Relaxed crystal structures

LiBiO3 (R-3), relaxed in HSE06:
{"group": "R-3", "cell": {"a": 5.437, "c": 14.648}, "sites": [["Li", "6c", 0, 0, 0.3721], ["Bi", "6c", 0, 0, 0.1546], ["O", "18f", 0.3141, 0.0162, 0.2449]]}

LiBiO3 (C2/m), relaxed in HSE06:
{"group": "C2/m", "cell": {"a": 5.57, "b": 9.447, "c": 5.334, "beta": 113.89}, "sites": [["Li", "4i", 0.1549, 0, 0.3506], ["Bi", "4g", 0, 0.3308, 0], ["O", "4i", 0.2748, 0, 0.757], ["O", "8j", 0.2348, 0.3257, 0.7783]]}

NaLiBi2O6 (P-1), relaxed in HSE06:
{"group": "P-1", "cell": {"a": 5.524, "b": 5.564, "c": 10.393, "alpha": 93.32, "beta": 96.45, "gamma": 120.26}, "sites": [["Na", "2i", 0.3533, 0.6837, 0.0479], ["Li", "2i", 0.4918, 0.783, 0.4275], ["Bi", "2i", 0.0911, 0.0789, 0.2554], ["Bi", "2i", 0.7698, 0.4204, 0.2731], ["O", "2i", 0.3997, 0.334, 0.149], ["O", "2i", 0.7624, 0.1027, 0.1493], ["O", "2i", 0.0058, 0.7083, 0.1489], ["O", "2i", 0.4637, 0.1385, 0.3783], ["O", "2i", 0.1227, 0.4254, 0.3694], ["O", "2i", 0.8215, 0.7863, 0.3686]]}

Li2BiSbO6 (C2), relaxed in HSE06:
{"group": "C2", "cell": {"a": 5.438, "b": 9.223, "c": 5.328, "beta": 113.84}, "sites": [["Li", "4c", 0.1584, 0, 0.3539], ["Bi", "2a", 0, 0.3292, 0], ["Sb", "2a", 0, 0.6677, 0], ["O", "4c", 0.2789, 0.0054, 0.7623], ["O", "4c", 0.2432, 0.3186, 0.7807], ["O", "4c", 0.2231, 0.6714, 0.7838]]}

BiGaTeO6 (P-31c), relaxed in HSE06:
{"group": "P-31c", "cell": {"a": 5.154, "c": 10.024}, "sites": [["Bi", "2b", 0, 0, 0], ["Ga", "2c", "1/3", "2/3", 0.25], ["Te", "2d", "2/3", "1/3", 0.25], ["O", "12i", 0.0092, 0.374, 0.6434]]}

BiGeSbO6 (P-31c), relaxed in HSE06:
{"group": "P-31c", "cell": {"a": 5.126, "c": 10.043}, "sites": [["Bi", "2b", 0, 0, 0], ["Sb", "2c", "1/3", "2/3", 0.25], ["Ge", "2d", "2/3", "1/3", 0.25], ["O", "12i", 0.0114, 0.3769, 0.6441]]}

NaLiBi2O6 (R3), relaxed in HSE06:
{"group": "R3", "cell": {"a": 5.508, "c": 15.985}, "sites": [["Na", "3a", 0, 0, 0.359], ["Li", "3a", 0, 0, 0.6009], ["Bi", "3a", 0, 0, 0.1573], ["Bi", "3a", 0, 0, 0.839], ["O", "9b", 0.3204, 0.018, 0.2374], ["O", "9b", 0.6791, 0.9645, 0.7604]]}

NaLiBi2O6 (P21/c), relaxed in HSE06:
{"group": "P2_1/c", "cell": {"a": 5.065, "b": 9, "c": 10.91, "beta": 89.83}, "sites": [["Li", "4e", -0.0082, 0.1853, 0.0756], ["Na", "4e", 0.5045, 0.282, 0.1076], ["Bi", "4e", 0.0001, 0.089, 0.3632], ["Bi", "4e", 0.4932, 0.417, 0.3643], ["O", "4e", 0.2533, 0.2536, 0.2917], ["O", "4e", 0.2444, 0.7558, 0.0619], ["O", "4e", 0.1615, 0.0965, 0.5435], ["O", "4e", 0.2997, 0.4202, 0.5352], ["O", "4e", 0.2233, 0.5832, 0.2986], ["O", "4e", 0.2711, 0.939, 0.2878]]}
